Relaxed point defects in TeSeIn2Ge2 (R3m)

Each is one defect in a periodic cell, named by the atoms that it adds and removes. Nearby atoms may have rearranged, and its site needn't be the most stable one. Unless it was free, the lattice is the bulk crystal's, which may come from another functional.

In in place of one Te atom (Ge16In17Se8Te7, charge +2, atomic moments summing to 0.6 μB), loosely relaxed in r2SCAN+rVV10:
48
Lattice="2.0507 -10.6559 0 -10.2536 -3.552 0 0 -4.7359 -12.0081" pbc="T T T"
Ge -6.175 -17.76 -11.745
Ge 0.011 -14.215 -11.728
Ge -0.006 -7.027 -11.689
Ge -8.163 -14.216 -11.567
Ge -4.092 -14.225 -11.586
Ge -6.144 -10.652 -11.61
Ge -4.13 -7.101 -11.643
Ge -2.077 -10.668 -11.52
In 0.223 -14.423 -9.09
In -8.45 -7.247 -9.112
In -6.172 -10.704 -8.969
In -4.191 -7.165 -9.005
In -0.069 -6.714 -9.042
In -4.031 -14.3 -8.947
In -8.209 -14.193 -8.941
In -2.027 -10.768 -8.889
Te -2.008 -8.233 -7.57
Te -6.189 -15.548 -7.511
Te 0.099 -12.053 -7.504
Te -8.373 -11.729 -7.547
Te -6.336 -8.291 -7.529
Te -3.943 -4.811 -7.494
Te -4.151 -11.915 -7.441
In 0.091 -4.638 -6.239
Se -4.038 -14.161 -4.317
Se -8.189 -14.107 -4.32
Se -6.117 -10.589 -4.338
Se -2.034 -10.568 -4.323
Se -4.117 -7.061 -4.307
Se -0.023 -6.946 -4.167
Se -1.964 -3.542 -4.194
Se -8.249 -7.099 -4.13
In -4.074 -11.788 -3.096
In -8.149 -11.739 -3.101
In 0.014 -11.735 -3.115
In -8.178 -4.614 -3.112
In -6.09 -8.293 -3.015
In -2.1 -8.238 -3.03
In -4.104 -4.737 -3.029
In -0.007 -4.667 -2.754
Ge -8.218 -11.805 -0.472
Ge -8.182 -4.736 -0.472
Ge -2.093 -1.187 -0.472
Ge -4.114 -11.818 -0.443
Ge -6.142 -8.279 -0.37
Ge -2.075 -8.267 -0.378
Ge -4.099 -4.729 -0.381
Ge -0.007 -4.727 -0.162

In in place of one Te atom (Ge16In17Se8Te7, charge -2, atomic moments summing to 0.6 μB), loosely relaxed in r2SCAN+rVV10:
48
Lattice="2.0507 -10.6559 0 -10.2536 -3.552 0 0 -4.7359 -12.0081" pbc="T T T"
Ge -6.176 -17.73 -11.588
Ge -8.219 -14.227 -11.59
Ge -4.115 -14.191 -11.637
Ge -2.078 -10.655 -11.609
Ge -6.195 -10.621 -11.61
Ge -4.101 -7.059 -11.63
Ge -0.009 -7.068 -11.584
Ge -0.006 -14.177 -11.483
In -8.227 -14.298 -8.953
In -4.133 -14.305 -9.008
In -6.183 -10.673 -8.97
In -2.035 -10.687 -8.979
In -8.573 -7.523 -8.955
In -4.09 -7.1 -8.997
In 0.142 -6.656 -8.954
In 0.435 -14.461 -8.83
Te -6.176 -15.6 -7.579
Te -1.944 -8.231 -7.627
Te -4.072 -4.719 -7.572
Te -8.211 -11.911 -7.535
Te -4.121 -11.9 -7.539
Te -0.04 -11.908 -7.501
Te -6.116 -8.301 -7.532
In 0.041 -4.841 -6.6
Se -8.186 -14.144 -4.294
Se -4.076 -14.127 -4.309
Se -6.145 -10.594 -4.259
Se -2.03 -10.572 -4.316
Se -4.136 -7.043 -4.264
Se -0.011 -6.989 -4.3
Se -8.222 -7.056 -4.248
Se -2.04 -3.489 -4.2
In -4.064 -11.767 -3.053
In -8.169 -4.648 -3.057
In -8.21 -11.786 -3.045
In 0.007 -11.726 -3.026
In -6.159 -8.241 -3.013
In -2.047 -8.218 -3.047
In -4.125 -4.687 -3.023
In 0.009 -4.676 -2.94
Ge -8.246 -11.841 -0.417
Ge -4.128 -11.819 -0.422
Ge -6.193 -8.261 -0.38
Ge -2.036 -8.288 -0.396
Ge -8.245 -4.688 -0.44
Ge -4.132 -4.703 -0.386
Ge -2.056 -1.114 -0.397
Ge -0.02 -4.709 -0.328

In in place of one Se atom (Ge16In17Se7Te8, charge +1), relaxed in r2SCAN+rVV10:
48
Lattice="2.0507 -10.6559 0 -10.2536 -3.552 0 0 -4.7359 -12.0081" pbc="T T T"
Ge -0.004 -14.24 -11.786
Ge -6.165 -17.762 -11.581
Ge -8.187 -14.196 -11.629
Ge -4.099 -14.2 -11.597
Ge -6.142 -10.672 -11.552
Ge -4.107 -7.109 -11.588
Ge 0.025 -7.106 -11.606
Ge -2.036 -10.668 -11.514
In 0.012 -14.295 -9.166
In -8.072 -14.157 -9.006
In -4.123 -14.176 -8.948
In -6.17 -10.669 -8.904
In -2.162 -10.707 -8.926
In -4.089 -7.167 -8.933
In -0.049 -7.156 -8.944
In -8.229 -7.079 -8.936
Te 0.058 -11.887 -7.708
Te -4.04 -4.701 -7.466
Te -6.126 -15.397 -7.409
Te -4.14 -11.878 -7.366
Te -8.242 -11.846 -7.426
Te -6.184 -8.278 -7.442
Te -2.068 -8.346 -7.422
Te -0.085 -4.723 -7.432
In -2.146 -3.25 -5.356
Se -2.084 -10.602 -4.268
Se -4.182 -7.078 -4.262
Se -0.014 -7.126 -4.259
Se -8.1 -14.169 -4.242
Se -6.112 -10.633 -4.247
Se -3.846 -14.266 -4.085
Se -8.459 -7.145 -4.126
In 0.016 -11.787 -3.155
In -8.179 -11.779 -3.053
In -2.109 -8.251 -3.068
In -4.07 -11.851 -3.006
In -6.261 -8.257 -3.045
In -8.12 -4.763 -3.014
In -0.507 -4.818 -2.985
In -3.682 -4.834 -2.914
Ge -2.05 -1.267 -0.452
Ge -8.192 -11.826 -0.421
Ge -4.116 -11.83 -0.357
Ge -6.152 -8.271 -0.406
Ge -2.083 -8.261 -0.417
Ge -8.178 -4.728 -0.357
Ge -0.011 -4.743 -0.355
Ge -4.087 -4.759 -0.295

In in place of one Se atom (Ge16In17Se7Te8, charge +3), relaxed in r2SCAN+rVV10:
48
Lattice="2.0507 -10.6559 0 -10.2536 -3.552 0 0 -4.7359 -12.0081" pbc="T T T"
Ge 0 -14.205 -11.763
Ge -6.167 -17.758 -11.609
Ge -8.154 -14.241 -11.592
Ge -4.119 -14.202 -11.617
Ge -6.159 -10.671 -11.586
Ge -2.063 -10.69 -11.541
Ge -4.153 -7.077 -11.541
Ge 0.031 -7.07 -11.549
In 0.02 -14.274 -9.151
In -8.097 -14.266 -8.958
In -4.184 -14.176 -8.981
In -8.179 -7.103 -8.971
In -6.176 -10.703 -8.94
In -2.139 -10.746 -8.915
In -4.105 -7.248 -8.907
In -0.038 -7.209 -8.913
Te 0.021 -11.949 -7.552
Te -4.082 -4.754 -7.581
Te -8.22 -11.92 -7.462
Te -0.054 -4.764 -7.495
Te -6.115 -15.455 -7.406
Te -4.147 -11.896 -7.398
Te -2.059 -8.388 -7.412
Te -6.2 -8.345 -7.443
In -2.165 -3.677 -5.456
Se -8.25 -14.19 -4.28
Se -4.099 -14.136 -4.262
Se -6.115 -10.583 -4.313
Se -2.034 -10.592 -4.255
Se -8.232 -7.03 -4.293
Se -4.096 -6.956 -4.289
Se -0.003 -6.983 -4.265
In -8.152 -11.778 -3.093
In -6.136 -8.236 -3.071
In -4.094 -11.764 -3.025
In -2.062 -8.178 -3.049
In -8.237 -4.676 -3.026
In -0.027 -11.684 -2.948
In -4.289 -4.721 -2.89
In 0.317 -4.82 -2.808
Ge -8.19 -11.834 -0.455
Ge -4.135 -11.821 -0.383
Ge -6.16 -8.268 -0.422
Ge -2.09 -8.277 -0.42
Ge -8.191 -4.718 -0.377
Ge -4.098 -4.703 -0.266
Ge -2.068 -1.252 -0.309
Ge -0.01 -4.722 -0.196

In in place of one Se atom (Ge16In17Se7Te8, charge -1), relaxed in r2SCAN+rVV10:
48
Lattice="2.0507 -10.6559 0 -10.2536 -3.552 0 0 -4.7359 -12.0081" pbc="T T T"
Ge -0.001 -14.229 -11.684
Ge -4.079 -7.156 -11.697
Ge -6.183 -17.762 -11.574
Ge -8.216 -14.177 -11.585
Ge -4.11 -14.196 -11.626
Ge -6.144 -10.662 -11.582
Ge -2.05 -10.648 -11.584
Ge 0.002 -7.09 -11.526
In -0.012 -14.252 -9.067
In -4.127 -7.233 -9.076
In -8.188 -14.187 -8.951
In -4.17 -14.209 -9.003
In -2.14 -10.689 -8.985
In -6.205 -10.728 -8.943
In -8.285 -7.097 -8.918
In -0.037 -7.097 -8.885
Te -0.027 -11.869 -7.564
Te -4.141 -4.826 -7.624
Te -6.196 -8.32 -7.508
Te -2.105 -8.336 -7.466
Te -6.158 -15.393 -7.417
Te -4.126 -11.889 -7.428
Te -8.256 -11.844 -7.376
Te -0.113 -4.698 -7.33
In -2.389 -3.331 -5.187
Se -4.117 -7.274 -4.316
Se -8.041 -14.038 -4.23
Se -6.09 -10.634 -4.214
Se -0.011 -6.939 -4.152
Se -3.96 -14.251 -4.123
Se -1.904 -10.742 -4.097
Se -8.288 -7.092 -4.136
In 0.366 -12.052 -3.127
In -2.012 -8.303 -3.063
In -3.731 -4.896 -3.142
In -4.039 -11.86 -2.997
In -8.195 -11.7 -3.014
In -6.19 -8.26 -3.027
In -8.13 -4.704 -3.005
In -0.438 -4.412 -2.995
Ge -4.1 -4.793 -0.477
Ge -2.023 -1.211 -0.457
Ge -8.214 -11.803 -0.384
Ge -4.118 -11.843 -0.357
Ge -6.176 -8.274 -0.401
Ge -2.061 -8.266 -0.409
Ge -8.214 -4.736 -0.351
Ge -0.009 -4.71 -0.374

In in place of one Se atom (Ge16In17Se7Te8, charge -3), relaxed in r2SCAN+rVV10:
48
Lattice="2.0507 -10.6559 0 -10.2536 -3.552 0 0 -4.7359 -12.0081" pbc="T T T"
Ge -4.059 -7.156 -11.661
Ge -6.146 -17.771 -11.593
Ge -8.243 -14.174 -11.579
Ge -4.065 -14.213 -11.608
Ge 0.011 -14.205 -11.563
Ge -6.153 -10.665 -11.576
Ge -2.028 -10.623 -11.601
Ge -0.045 -7.151 -11.64
In -4.091 -14.269 -8.993
In -6.205 -10.746 -8.962
In -1.929 -10.678 -8.976
In -4.128 -7.182 -9.045
In -0.02 -7.177 -9.016
In -8.211 -7.134 -8.973
In -8.346 -14.248 -8.934
In -0.039 -14.19 -8.932
Te -6.175 -15.404 -7.503
Te -4.064 -11.873 -7.54
Te -6.163 -8.351 -7.488
Te -2.076 -8.312 -7.468
Te -4.132 -4.84 -7.468
Te -0.004 -4.802 -7.498
Te -8.253 -11.874 -7.41
Te -0.018 -11.917 -7.252
In -2.073 -3.482 -5.055
Se -4.19 -14.151 -4.196
Se -8.179 -14.105 -4.152
Se -6.168 -10.59 -4.184
Se -2.098 -10.561 -4.173
Se -8.126 -7.07 -4.166
Se -4.111 -7.11 -4.215
Se 0.049 -7.126 -4.215
In -0.239 -4.553 -3.212
In -3.868 -4.541 -3.177
In 0.001 -12.078 -3.149
In -8.203 -11.788 -2.96
In -4.107 -11.801 -3.021
In -6.11 -8.224 -2.966
In -2.039 -8.215 -3.013
In -8.226 -4.702 -2.993
Ge -4.107 -4.789 -0.486
Ge -0.006 -4.752 -0.544
Ge -2.063 -1.141 -0.474
Ge -4.086 -11.853 -0.387
Ge -2.025 -8.249 -0.375
Ge -8.235 -4.765 -0.361
Ge -8.208 -11.81 -0.338
Ge -6.154 -8.296 -0.343

In in place of one Se atom (Ge16In17Se7Te8, charge +2, atomic moments summing to 0.5 μB), loosely relaxed in r2SCAN+rVV10:
48
Lattice="2.0507 -10.6559 0 -10.2536 -3.552 0 0 -4.7359 -12.0081" pbc="T T T"
Ge 0.006 -14.205 -11.751
Ge -6.164 -17.763 -11.587
Ge -8.176 -14.219 -11.632
Ge -4.108 -14.203 -11.618
Ge -6.146 -10.676 -11.581
Ge 0.049 -7.118 -11.554
Ge -2.014 -10.686 -11.544
Ge -4.129 -7.091 -11.548
In 0.007 -14.27 -9.135
In -8.104 -14.235 -8.997
In -4.17 -14.189 -8.984
In -6.166 -10.695 -8.928
In -2.131 -10.738 -8.928
In -4.111 -7.233 -8.915
In -0.035 -7.191 -8.909
In -8.215 -7.095 -8.944
Te 0.04 -11.921 -7.576
Te -4.087 -4.757 -7.562
Te -0.08 -4.752 -7.457
Te -6.127 -15.424 -7.412
Te -8.215 -11.902 -7.45
Te -4.134 -11.898 -7.401
Te -2.065 -8.382 -7.418
Te -6.208 -8.329 -7.437
In -2.207 -3.519 -5.385
Se -8.206 -14.202 -4.251
Se -6.096 -10.605 -4.284
Se -4.085 -6.996 -4.279
Se 0.011 -7.027 -4.263
Se -4.034 -14.179 -4.217
Se -2.016 -10.632 -4.242
Se -8.264 -7.069 -4.238
In -8.167 -11.758 -3.082
In -6.178 -8.24 -3.065
In -2.035 -8.212 -3.068
In -4.076 -11.8 -3.01
In -8.19 -4.723 -3.016
In -0.155 -4.648 -3.017
In 0.015 -11.708 -2.943
In -4.158 -4.763 -2.88
Ge -8.181 -11.832 -0.446
Ge -4.124 -11.83 -0.368
Ge -6.152 -8.274 -0.424
Ge -2.081 -8.277 -0.428
Ge -8.186 -4.724 -0.364
Ge 0.002 -4.735 -0.348
Ge -2.038 -1.255 -0.301
Ge -4.069 -4.729 -0.249

In in place of one Se atom (Ge16In17Se7Te8, charge -2, atomic moments summing to 0.5 μB), loosely relaxed in r2SCAN+rVV10:
48
Lattice="2.0507 -10.6559 0 -10.2536 -3.552 0 0 -4.7359 -12.0081" pbc="T T T"
Ge -4.077 -7.148 -11.656
Ge -6.154 -17.773 -11.574
Ge -8.23 -14.192 -11.566
Ge -4.079 -14.219 -11.589
Ge 0.001 -14.229 -11.624
Ge -6.147 -10.666 -11.587
Ge -2.04 -10.632 -11.613
Ge -0.02 -7.135 -11.621
In -4.109 -14.256 -8.967
In -0.023 -14.242 -8.991
In -6.193 -10.73 -8.97
In -2.031 -10.685 -8.994
In -4.12 -7.188 -9.029
In -0.022 -7.143 -8.987
In -8.247 -14.249 -8.93
In -8.224 -7.13 -8.943
Te -4.096 -11.876 -7.495
Te -6.164 -8.349 -7.485
Te -2.069 -8.327 -7.478
Te -4.108 -4.824 -7.48
Te -6.152 -15.419 -7.442
Te -8.244 -11.869 -7.432
Te -0.027 -11.913 -7.394
Te -0.034 -4.776 -7.437
In -2.089 -3.437 -4.912
Se -4.195 -14.151 -4.209
Se -8.144 -14.075 -4.193
Se -6.15 -10.598 -4.2
Se -2.109 -10.548 -4.194
Se -4.13 -7.151 -4.241
Se -8.113 -7.071 -4.172
Se 0.053 -7.128 -4.21
In 0.03 -11.917 -3.184
In -3.94 -4.638 -3.199
In -0.188 -4.585 -3.185
In -8.179 -11.769 -2.966
In -4.102 -11.811 -3.015
In -6.121 -8.249 -2.962
In -2.047 -8.209 -3.021
In -8.22 -4.707 -2.999
Ge -4.114 -4.772 -0.493
Ge 0.004 -4.745 -0.498
Ge -2.056 -1.191 -0.48
Ge -4.101 -11.851 -0.377
Ge -2.047 -8.262 -0.384
Ge -8.222 -4.751 -0.365
Ge -8.205 -11.821 -0.347
Ge -6.157 -8.301 -0.343

Ge in place of one In atom (Ge17In15Se8Te8, charge -1), relaxed in r2SCAN+rVV10:
48
Lattice="2.0507 -10.6559 0 -10.2536 -3.552 0 0 -4.7359 -12.0081" pbc="T T T"
Ge -4.153 -14.156 -11.675
Ge -2.131 -10.66 -11.681
Ge -8.255 -14.183 -11.626
Ge -6.213 -10.627 -11.586
Ge -4.16 -7.081 -11.631
Ge -6.28 -17.734 -11.527
Ge -0.251 -14.064 -11.53
Ge -0.094 -7.018 -11.533
Ge 0.488 -14.415 -9.067
In -3.898 -14.277 -9.069
In -1.937 -10.875 -9.065
In -8.061 -14.268 -9.009
In -6.091 -10.724 -8.951
In -4.005 -7.229 -9.017
In -8.264 -7.272 -8.871
In 0.074 -7.061 -8.875
Te 0.17 -12.115 -7.653
Te -3.732 -4.746 -7.738
Te -5.963 -15.46 -7.555
Te -1.948 -8.488 -7.561
Te -8.131 -11.946 -7.461
Te -4.009 -11.945 -7.508
Te -6.046 -8.341 -7.472
Te 0.2 -4.918 -7.066
Se -4.213 -6.983 -4.422
Se -2.098 -10.645 -4.252
Se -8.243 -14.153 -4.235
Se -4.157 -14.144 -4.246
Se -6.195 -10.593 -4.213
Se -8.254 -7.02 -4.217
Se -0.019 -7.048 -4.18
Se -2.094 -3.491 -4.198
In -2.194 -8.213 -3.186
In -6.164 -8.196 -3.05
In -8.236 -11.815 -2.955
In -4.154 -11.794 -2.983
In -0.028 -11.765 -2.965
In -8.239 -4.666 -2.984
In -4.157 -4.701 -3.043
In -0.037 -4.665 -2.965
Ge -2.204 -8.215 -0.612
Ge -6.225 -8.238 -0.414
Ge -4.186 -4.704 -0.411
Ge -8.355 -11.827 -0.343
Ge -4.209 -11.818 -0.34
Ge -8.289 -4.689 -0.347
Ge -0.077 -4.665 -0.329
Ge -2.147 -1.057 -0.342

Ge in place of one In atom (Ge17In15Se8Te8, charge -3), relaxed in r2SCAN+rVV10:
48
Lattice="2.0507 -10.6559 0 -10.2536 -3.552 0 0 -4.7359 -12.0081" pbc="T T T"
Ge -4.103 -14.181 -11.764
Ge -2.113 -10.662 -11.743
Ge -4.178 -7 -11.716
Ge -8.233 -14.188 -11.647
Ge -6.218 -10.611 -11.57
Ge -0.184 -14.069 -11.475
Ge -0.056 -6.985 -11.489
Ge -6.091 -17.702 -11.409
In -4.023 -14.446 -9.147
In -2.022 -10.931 -9.134
In -4.201 -7.223 -9.081
Ge 0.494 -14.53 -8.97
In -8.105 -14.281 -9.027
In -6.177 -10.73 -8.926
In -8.606 -7.643 -8.815
In 0.093 -6.906 -8.809
Te 0.1 -12.149 -7.719
Te -2.045 -8.49 -7.747
Te -3.875 -4.782 -7.716
Te -6.089 -15.653 -7.644
Te -4.083 -12.065 -7.599
Te -8.202 -11.979 -7.414
Te -6.149 -8.384 -7.41
Te -0.216 -5.001 -6.701
Se -1.894 -10.535 -4.527
Se -4.165 -6.947 -4.431
Se -4.147 -14.161 -4.306
Se -8.167 -14.146 -4.204
Se -6.149 -10.564 -4.228
Se -8.226 -6.988 -4.198
Se -2.092 -3.447 -4.121
Se 0.086 -7.108 -4.018
In -3.928 -11.72 -3.188
In -2.165 -8.255 -3.2
In -6.118 -8.171 -3.056
In -0.028 -11.68 -2.966
In -4.174 -4.671 -3.023
In 0.006 -4.655 -2.945
In -8.183 -4.643 -2.925
In -8.092 -11.85 -2.836
Ge -4.188 -11.766 -0.577
Ge -2.138 -8.247 -0.619
Ge -6.188 -8.226 -0.409
Ge -4.183 -4.672 -0.394
Ge -8.275 -4.627 -0.291
Ge -0.064 -4.641 -0.313
Ge -2.1 -1.03 -0.338
Ge -8.243 -11.885 -0.233

Ge in place of one In atom (Ge17In15Se8Te8, charge -5), loosely relaxed in r2SCAN+rVV10:
48
Lattice="2.0507 -10.6559 0 -10.2536 -3.552 0 0 -4.7359 -12.0081" pbc="T T T"
Ge -6.108 -10.659 -11.831
Ge -2.128 -10.649 -11.719
Ge -6.145 -17.708 -11.628
Ge -8.193 -14.21 -11.649
Ge -4.114 -7.202 -11.579
Ge -0.068 -7.082 -11.574
Ge -4.166 -14.163 -11.474
Ge 0.046 -14.225 -11.32
In -6.016 -10.655 -9.195
In -2.007 -10.599 -9.058
In -8.125 -14.303 -9.034
In -8.183 -7.096 -8.987
In -3.435 -14.304 -8.883
In -0.07 -6.997 -8.942
In -3.799 -6.6 -8.916
Ge -0.622 -14.647 -8.818
Te 0.027 -11.954 -7.693
Te -8.124 -11.808 -7.71
Te -5.975 -8.274 -7.749
Te -5.967 -15.313 -7.635
Te -4.049 -11.826 -7.571
Te -0.016 -4.634 -7.506
Te -1.984 -8.322 -7.413
Te -4.418 -4.986 -6.455
Se -6.235 -10.651 -4.351
Se -8.21 -6.989 -4.381
Se -8.3 -14.161 -4.272
Se -1.907 -3.444 -4.261
Se -2.035 -10.732 -4.229
Se -4.05 -7.537 -4.226
Se -0.058 -7.067 -4.153
Se -4.307 -14.043 -4.107
In -4.105 -4.863 -3.481
In -6.271 -8.326 -3.09
In -8.211 -11.819 -3.013
In -8.33 -4.686 -2.994
In 0.079 -4.649 -3.015
In -0.014 -11.844 -2.925
In -4.187 -11.694 -2.934
In -2.039 -8.443 -2.851
Ge -4.115 -4.707 -0.763
Ge -6.176 -8.308 -0.505
Ge -8.255 -11.843 -0.39
Ge -8.261 -4.718 -0.37
Ge -0.013 -4.717 -0.38
Ge -4.068 -11.773 -0.339
Ge -2.024 -8.354 -0.261
Ge -2.131 -1.123 -0.332

Ge in place of one Te atom (Ge17In16Se8Te7, charge +2), loosely relaxed in r2SCAN+rVV10:
48
Lattice="2.0507 -10.6559 0 -10.2536 -3.552 0 0 -4.7359 -12.0081" pbc="T T T"
Ge -6.174 -17.761 -11.731
Ge -4.09 -14.208 -11.651
Ge -4.088 -7.092 -11.653
Ge 0.028 -7.043 -11.674
Ge -8.152 -14.188 -11.601
Ge -6.137 -10.64 -11.616
Ge -2.021 -10.632 -11.582
Ge 0.069 -14.238 -11.539
In -8.361 -7.162 -9.073
In -4.227 -14.193 -9.03
In -8.213 -14.15 -8.961
In -1.959 -10.905 -8.968
In -6.172 -10.663 -8.978
In -4.203 -7.152 -9.032
In -0.01 -6.805 -9.037
In 0.562 -14.57 -8.896
Te -2.013 -8.254 -7.594
Te -4.004 -4.733 -7.585
Te -6.19 -15.494 -7.471
Te 0.141 -12.058 -7.504
Te -4.117 -11.864 -7.452
Te -8.321 -11.723 -7.488
Te -6.292 -8.274 -7.498
Ge -1.688 -5.662 -6.303
Se -4.013 -14.181 -4.304
Se -8.154 -14.131 -4.315
Se -6.101 -10.604 -4.307
Se -2.015 -10.577 -4.269
Se -8.2 -7.078 -4.304
Se -1.98 -3.528 -4.264
Se -3.996 -7.068 -4.227
Se -0.016 -7.013 -4.193
In -8.133 -11.78 -3.078
In -4.062 -11.813 -3.079
In 0.051 -11.729 -3.083
In -6.129 -8.246 -3.081
In -8.147 -4.694 -3.122
In -4.053 -4.701 -3.009
In -2.011 -8.277 -2.93
In 0.069 -4.648 -2.946
Ge -8.174 -4.726 -0.482
Ge -8.233 -11.8 -0.427
Ge -4.101 -11.834 -0.423
Ge -6.139 -8.251 -0.43
Ge -4.085 -4.724 -0.375
Ge -2.046 -1.166 -0.446
Ge -1.996 -8.29 -0.293
Ge 0.033 -4.705 -0.314

Ge in place of one Te atom (Ge17In16Se8Te7, charge +4), loosely relaxed in r2SCAN+rVV10:
48
Lattice="2.0507 -10.6559 0 -10.2536 -3.552 0 0 -4.7359 -12.0081" pbc="T T T"
Ge 0.096 -14.216 -11.756
Ge -6.123 -17.767 -11.74
Ge -4.078 -7.087 -11.673
Ge 0.062 -7.029 -11.714
Ge -8.125 -14.163 -11.615
Ge -4.068 -14.224 -11.618
Ge -6.118 -10.618 -11.592
Ge -2.019 -10.606 -11.586
In 0.453 -14.417 -9.078
In -8.378 -7.209 -9.071
In -4.194 -7.155 -9.064
In 0.077 -6.616 -9.075
In -4.205 -14.233 -8.966
In -8.202 -14.106 -8.969
In -2.019 -10.915 -8.967
In -6.143 -10.645 -8.95
Te -1.93 -8.213 -7.715
Te -3.917 -4.725 -7.671
Te 0.139 -12.026 -7.564
Te -6.233 -15.519 -7.501
Te -8.332 -11.677 -7.527
Te -6.257 -8.242 -7.504
Te -4.126 -11.881 -7.425
Ge -2.204 -6.142 -5.834
Se -8.137 -14.163 -4.311
Se -4.004 -14.161 -4.33
Se -6.096 -10.605 -4.323
Se -2.007 -10.571 -4.279
Se -8.199 -7.091 -4.296
Se -3.984 -7.063 -4.174
Se -1.984 -3.528 -4.25
Se -0.012 -7.022 -4.119
In -8.099 -11.824 -3.106
In -4.056 -11.803 -3.09
In 0.048 -11.753 -3.114
In -8.106 -4.696 -3.136
In -6.238 -8.317 -3.023
In -4.07 -4.633 -2.983
In -1.989 -8.332 -2.885
In 0.043 -4.619 -2.927
Ge -8.137 -4.723 -0.49
Ge -2.023 -1.191 -0.459
Ge -8.147 -11.773 -0.429
Ge -4.075 -11.825 -0.435
Ge -6.094 -8.226 -0.379
Ge -4.084 -4.716 -0.368
Ge 0.051 -4.697 -0.288
Ge -2.016 -8.263 -0.25

Ge in place of one Te atom (Ge17In16Se8Te7, charge +1, atomic moments summing to 0.6 μB), loosely relaxed in r2SCAN+rVV10:
48
Lattice="2.0507 -10.6559 0 -10.2536 -3.552 0 0 -4.7359 -12.0081" pbc="T T T"
Ge -6.154 -17.725 -11.699
Ge -4.068 -14.205 -11.65
Ge -8.167 -14.21 -11.594
Ge 0.06 -14.228 -11.578
Ge -6.147 -10.65 -11.608
Ge -2.009 -10.642 -11.613
Ge -4.08 -7.096 -11.629
Ge 0.012 -7.057 -11.596
In -8.612 -7.086 -9.068
In 0.661 -14.465 -8.972
In -4.075 -14.194 -9.026
In -1.909 -10.87 -8.995
In -6.206 -10.648 -8.975
In -4.26 -7.126 -8.999
In -8.189 -14.159 -8.948
In -0.12 -6.857 -8.939
Te -6.441 -8.23 -7.585
Te -3.9 -4.729 -7.564
Te -6.109 -15.413 -7.492
Te 0.14 -12.027 -7.471
Te -8.34 -11.751 -7.488
Te -4.097 -11.821 -7.496
Te -2.198 -8.352 -7.437
Ge -1.407 -5.819 -6.493
Se -8.142 -14.154 -4.299
Se -4.032 -14.187 -4.266
Se -6.083 -10.602 -4.314
Se -1.99 -10.6 -4.286
Se -8.191 -7.074 -4.279
Se -1.987 -3.521 -4.266
Se -4.066 -7.075 -4.23
Se -0.005 -7.003 -4.245
In -8.127 -11.782 -3.104
In -4.042 -11.804 -3.075
In 0.061 -11.766 -3.064
In -8.155 -4.701 -3.059
In -6.139 -8.264 -3.044
In -2.028 -8.269 -2.999
In -4.046 -4.709 -3.013
In 0.053 -4.641 -2.962
Ge -8.226 -11.81 -0.462
Ge -4.081 -11.83 -0.428
Ge -6.143 -8.27 -0.402
Ge -1.993 -8.289 -0.358
Ge -8.196 -4.71 -0.419
Ge -4.088 -4.73 -0.37
Ge -2.041 -1.172 -0.431
Ge 0.037 -4.701 -0.33

Ge in place of one Se atom (Ge17In16Se7Te8, charge -2), relaxed in r2SCAN+rVV10:
48
Lattice="2.0507 -10.6559 0 -10.2536 -3.552 0 0 -4.7359 -12.0081" pbc="T T T"
Ge -6.159 -17.76 -11.595
Ge -8.256 -14.182 -11.585
Ge -4.091 -14.203 -11.593
Ge -0.009 -14.206 -11.57
Ge -6.154 -10.646 -11.604
Ge -2.041 -10.617 -11.61
Ge -4.078 -7.13 -11.641
Ge -0.042 -7.128 -11.639
In -4.106 -14.257 -8.975
In -6.182 -10.717 -8.985
In -1.996 -10.688 -8.976
In -4.12 -7.174 -9.019
In -0.018 -7.166 -9.013
In -8.216 -7.143 -8.975
In -8.305 -14.261 -8.944
In -0.034 -14.241 -8.934
Te -6.177 -15.422 -7.495
Te -8.231 -11.878 -7.459
Te -4.094 -11.874 -7.51
Te -6.164 -8.345 -7.488
Te -2.063 -8.319 -7.472
Te -4.14 -4.831 -7.473
Te 0.002 -4.807 -7.496
Te -0.032 -11.918 -7.345
Ge -2.069 -3.427 -4.703
Se -8.197 -14.109 -4.183
Se -4.158 -14.145 -4.194
Se -6.179 -10.59 -4.191
Se -2.093 -10.562 -4.191
Se -8.161 -7.053 -4.195
Se -4.127 -7.08 -4.196
Se 0.011 -7.082 -4.217
In -3.891 -4.555 -3.168
In -0.216 -4.552 -3.197
In -0.007 -11.992 -3.131
In -8.228 -11.779 -2.977
In -4.112 -11.789 -3.014
In -6.15 -8.223 -2.971
In -2.055 -8.217 -3.007
In -8.223 -4.686 -3.008
Ge -4.112 -4.752 -0.486
Ge -0.016 -4.733 -0.524
Ge -2.071 -1.143 -0.466
Ge -8.224 -11.815 -0.35
Ge -4.103 -11.836 -0.379
Ge -2.05 -8.251 -0.371
Ge -8.238 -4.741 -0.377
Ge -6.175 -8.287 -0.345
